Relaxed surfaces of MnNiFe6 (P-6m2)

Miller indices refer to the conventional cell with roughly a = 5.1 Å, c = 4.1 Å. A slab's termination, or an adsorbate's site, needn't be the most stable one. Unless it was free, the lattice is the bulk crystal's, which may come from another functional.

A (0001) slab (18 Fe, 3 Mn and 3 Ni atoms, net moment 38.8 μB), relaxed in r2SCAN with the first 8 atoms held:
24
Lattice="5.0616 0 0 -2.5308 4.3835 0 0 0 25.1623" pbc="T T F"
Fe 1.287 0.743 11.493
Fe 3.775 0.743 11.493
Mn 0 2.922 11.493
Fe 2.531 2.898 11.493
Fe 0 1.438 13.669
Ni 2.531 1.461 13.669
Fe -1.286 3.665 13.669
Fe 1.286 3.665 13.669
Mn 0 2.922 6.772
Fe 1.27 0.733 7.309
Fe 3.791 0.733 7.309
Fe 2.531 2.917 7.309
Fe 0 1.457 9.308
Fe -1.269 3.655 9.308
Fe 1.269 3.655 9.308
Ni 2.531 1.461 9.399
Fe 1.255 0.725 15.827
Fe 3.806 0.725 15.827
Mn 0 2.922 15.832
Fe 2.531 2.934 15.827
Ni 2.531 1.461 17.858
Fe 0 1.464 17.996
Fe -1.263 3.651 17.996
Fe 1.263 3.651 17.996
